Relaxed surfaces of VTaB2 (Cmcm)

Miller indices refer to the conventional cell with roughly a = 3.2 Å, b = 10.3 Å, c = 4.9 Å. A slab's termination, or an adsorbate's site, needn't be the most stable one. Unless it was free, the lattice is the bulk crystal's, which may come from another functional.

A (131) slab (20 B, 10 Ta and 10 V atoms), relaxed in r2SCAN:
40
Lattice="5.866 0 0 2.5748 6.5392 0 0 0 24.1217" pbc="T T F"
B 4.458 0.602 7.482
B 3.316 4.918 7.573
V 4.937 6.51 7.696
Ta 6.167 2.261 7.8
B 2.726 6.492 7.949
Ta 3.245 2.606 8.003
B 4.86 4.344 8.062
V 7.028 4.903 8.091
B 1.633 3.302 9.566
B 5.412 5.449 9.56
Ta 4.463 0.619 9.828
V 3.238 4.92 9.767
Ta 1.533 0.971 10.075
V 5.331 3.26 10.12
B 3.148 2.706 10.323
B 6.927 4.857 10.321
B 5.792 1.672 11.697
B 3.715 3.817 11.667
V 1.534 3.271 11.845
Ta 5.322 5.561 11.931
Ta 2.402 5.879 12.191
V 3.616 1.63 12.277
B 5.224 3.23 12.425
B 1.434 1.085 12.455
B 4.089 0.044 13.8
B 2.001 2.196 13.798
V 5.685 1.642 14.002
Ta 3.617 3.93 14.047
Ta 6.553 4.283 14.294
V 4.487 6.521 14.355
B 3.516 1.6 14.556
B 8.179 5.992 14.561
V 6.563 6.538 16.03
B 0.29 0.558 16.06
Ta 1.905 2.296 16.119
B 4.998 4.949 16.173
Ta 4.849 2.641 16.322
V 2.787 4.931 16.426
B 4.409 6.522 16.549
B 6.557 4.3 16.639

A (112) slab (24 B, 12 Ta and 12 V atoms), relaxed in r2SCAN:
48
Lattice="5.4085 0 0 -1.8617 7.8199 0 0 0 25.3494" pbc="T T F"
B 3.587 5.476 7.513
Ta 1.797 6.86 7.588
B 0.783 1.974 7.837
V 4.484 3.44 7.856
B 4.655 1.176 7.966
B -0.134 5.485 8.149
V -0.984 7.577 8.068
Ta 1.797 4.053 8.359
Ta 2.692 1.433 9.269
B 4.604 0.046 9.42
B -0.115 4.34 9.694
V 3.533 5.763 9.729
V 0.018 2.091 9.923
B 3.671 3.52 9.888
Ta 0.878 6.409 10.232
B -1.039 7.812 10.234
B 3.663 2.376 11.282
Ta 1.738 3.766 11.267
V 4.44 0.286 11.626
B -1.043 6.677 11.627
V -0.903 4.426 11.814
B 2.73 5.859 11.823
B -0.121 2.339 12.139
Ta 1.806 0.945 12.154
B 2.736 4.722 13.211
Ta 0.81 6.116 13.195
B -0.114 1.202 13.527
V 3.518 2.635 13.536
B 3.659 0.384 13.723
V 3.585 6.775 13.724
Ta 0.878 3.295 14.083
B -1.047 4.685 14.068
Ta 1.738 0.652 15.117
B 1.793 7.069 15.115
V 2.598 4.97 15.427
B 4.354 3.541 15.462
V 4.491 1.298 15.621
B 2.731 2.721 15.656
B 3.421 7.015 15.929
Ta -0.077 5.628 16.08
Ta 0.819 3.008 16.99
B 2.75 1.576 17.2
V 1.738 7.304 17.281
B 3.369 5.885 17.383
V 3.54 3.621 17.493
B 1.833 5.087 17.512
Ta 0.819 0.201 17.761
B 4.438 1.585 17.836

A (130) slab (20 B, 10 Ta and 10 V atoms), relaxed in r2SCAN:
40
Lattice="4.9336 0 0 0 7.0278 0 0 0 25.6879" pbc="T T F"
Ta 1.233 4.953 7.599
B 0.37 2.794 7.672
B 2.096 2.794 7.672
V 1.233 0.766 7.935
V 3.7 1.456 8.543
B 2.813 6.414 8.658
B 4.588 6.414 8.658
Ta 3.7 4.157 8.847
Ta 1.233 2.801 9.847
B 0.333 0.604 9.936
B 2.134 0.604 9.936
V 1.233 5.573 10.111
V 3.7 6.315 10.838
B 2.807 4.251 11.085
B 4.593 4.251 11.085
Ta 3.7 2.043 11.235
Ta 1.233 0.673 12.128
B 0.336 5.498 12.243
B 2.131 5.498 12.243
V 1.233 3.423 12.512
V 3.7 4.186 13.176
B 2.803 2.11 13.445
B 4.598 2.11 13.445
Ta 3.7 6.935 13.56
Ta 1.233 5.566 14.453
B 0.34 3.357 14.602
B 2.127 3.357 14.602
V 1.233 1.293 14.849
V 3.7 2.035 15.577
Ta 3.7 4.807 15.841
B 2.8 7.005 15.752
B 4.601 7.005 15.752
Ta 1.233 3.451 16.841
B 0.346 1.194 17.03
B 2.121 1.194 17.03
V 1.233 6.152 17.145
V 3.7 6.842 17.753
B 2.837 4.815 18.016
B 4.563 4.815 18.016
Ta 3.7 2.655 18.089

A (010) slab (12 B, 6 Ta and 6 V atoms), relaxed in r2SCAN with the first 8 atoms held:
24
Lattice="3.1732 0 0 0 4.9336 0 0 0 28.8862" pbc="T T F"
Ta 1.587 1.233 12.621
Ta 0 3.7 13.037
B 1.587 2.803 14.563
B 1.587 4.598 14.563
V 0 1.233 14.898
V 0 3.7 15.93
B 1.587 0.336 16.266
B 1.587 2.131 16.266
Ta 0 1.233 7.539
Ta 1.587 3.7 7.913
B 0 2.802 9.389
B 0 4.598 9.389
V 1.587 1.233 9.705
V 1.587 3.7 10.767
B 0 0.33 11.095
B 0 2.137 11.095
Ta 0 1.233 17.775
Ta 1.587 3.7 18.226
B 0 2.805 19.732
B 0 4.595 19.732
V 1.587 1.233 20.126
V 1.587 3.7 21.162
B 0 0.362 21.337
B 0 2.105 21.337

A (021) slab (12 B, 6 Ta and 6 V atoms), relaxed in r2SCAN:
24
Lattice="3.1732 0 0 -1.5866 7.1467 0 0 0 24.536" pbc="T T F"
V 0 1.465 7.525
B 0 7.13 7.822
Ta 0 4.681 8.095
B 1.587 2.912 8.295
B 1.587 1.223 9.066
Ta 1.587 6.627 9.448
B 1.587 4.146 9.651
V 0 2.524 9.91
V 0 4.969 11.037
B 1.587 3.364 11.3
Ta 1.587 0.873 11.542
B 1.587 6.29 11.919
B 1.587 4.598 12.617
Ta 0 2.868 12.994
B 0 0.376 13.236
V 0 5.919 13.499
V 1.587 1.217 14.626
B 1.587 6.742 14.885
Ta 1.587 4.261 15.088
B 0 2.518 15.47
B 0 0.829 16.241
Ta 0 6.206 16.441
B 0 3.757 16.714
V 1.587 2.276 17.011

A (150) slab (24 B, 12 Ta and 12 V atoms), relaxed in r2SCAN:
48
Lattice="4.9336 0 0 0 9.4693 0 0 0 24.428" pbc="T T F"
V 1.233 6.378 7.572
Ta 3.7 2.795 7.743
B 0.384 8.373 7.806
B 2.083 8.373 7.806
B 2.842 4.92 8.093
B 4.558 4.92 8.093
Ta 1.233 1.098 8.217
V 3.7 6.918 8.379
V 1.233 3.724 9.054
Ta 3.7 0.017 9.251
B 0.336 5.772 9.5
B 2.13 5.772 9.5
B 2.797 2.188 9.734
B 4.604 2.188 9.734
Ta 1.233 7.899 9.951
V 3.7 4.268 10.082
V 1.233 1.032 10.881
Ta 3.7 6.851 11.123
B 0.339 3.118 11.16
B 2.127 3.118 11.16
B 2.807 9.013 11.495
B 4.593 9.013 11.495
Ta 1.233 5.276 11.611
V 3.7 1.614 11.737
V 1.233 7.855 12.691
Ta 3.7 4.193 12.817
B 0.34 0.457 12.933
B 2.126 0.457 12.933
Ta 1.233 2.619 13.305
B 2.806 6.352 13.268
B 4.594 6.352 13.268
V 3.7 8.437 13.547
V 1.233 5.201 14.346
Ta 3.7 1.57 14.477
B 0.33 7.281 14.694
B 2.137 7.281 14.694
B 2.803 3.697 14.928
B 4.597 3.697 14.928
Ta 1.233 9.453 15.177
V 3.7 5.745 15.374
V 1.233 2.551 16.049
Ta 3.7 8.371 16.211
B 0.375 4.55 16.335
B 2.092 4.55 16.335
B 2.851 1.096 16.622
B 4.55 1.096 16.622
Ta 1.233 6.674 16.685
V 3.7 3.092 16.856

A (132) slab (28 B, 14 Ta and 14 V atoms), relaxed in r2SCAN with the first 20 atoms held:
56
Lattice="7.0278 0 0 2.7296 6.7928 0 0 0 26.4968" pbc="T T F"
V 1.454 0.334 11.349
B 7.654 2.432 11.283
Ta 4.204 0.592 11.621
B 5.505 5.341 11.745
B 9.131 6.64 12.141
Ta 7.702 4.596 12.264
V 3.425 4.854 12.537
B 4.252 2.756 12.603
V 6.333 1.938 13.045
B 5.505 4.037 12.979
Ta 2.055 2.196 13.317
B 0.626 0.153 13.44
B 4.252 1.452 13.837
Ta 5.553 6.201 13.96
V 8.303 6.459 14.233
B 2.103 4.361 14.298
V 4.184 3.543 14.74
B 3.356 5.641 14.674
Ta 6.934 3.801 15.013
B 5.505 1.757 15.136
V 2.837 0.022 7.582
B 6.359 4.838 7.622
B 7.551 6.02 7.939
V 8.367 3.903 8.034
B 2.799 2.191 8.303
Ta 4.199 4.184 8.312
B 6.349 3.384 8.628
Ta 4.945 1.369 8.902
V 0.726 1.684 9.165
B 4.275 6.356 9.236
B 2.776 0.858 9.593
V 6.303 5.541 9.723
Ta 9.09 5.778 9.834
B 7.648 3.742 10.061
B 4.255 5.045 10.453
Ta 2.823 2.995 10.571
V 5.577 3.242 10.839
B 6.403 1.148 10.892
B 2.1 3.052 15.532
Ta 0.672 1.013 15.659
V 3.415 1.268 15.961
B 6.99 5.95 16.004
B 5.481 0.443 16.379
V 9.05 5.158 16.415
Ta 4.807 5.402 16.699
B 3.363 3.371 16.808
Ta 5.526 2.599 17.324
B 7.014 4.61 17.32
V 1.342 2.886 17.613
B 2.094 0.833 17.889
B 3.343 2.087 18.076
V 6.899 6.666 18.106
Ta 6.902 0.217 18.312
B 8.311 4.991 18.512
B 4.644 6.223 18.843
Ta 3.409 4.34 18.874
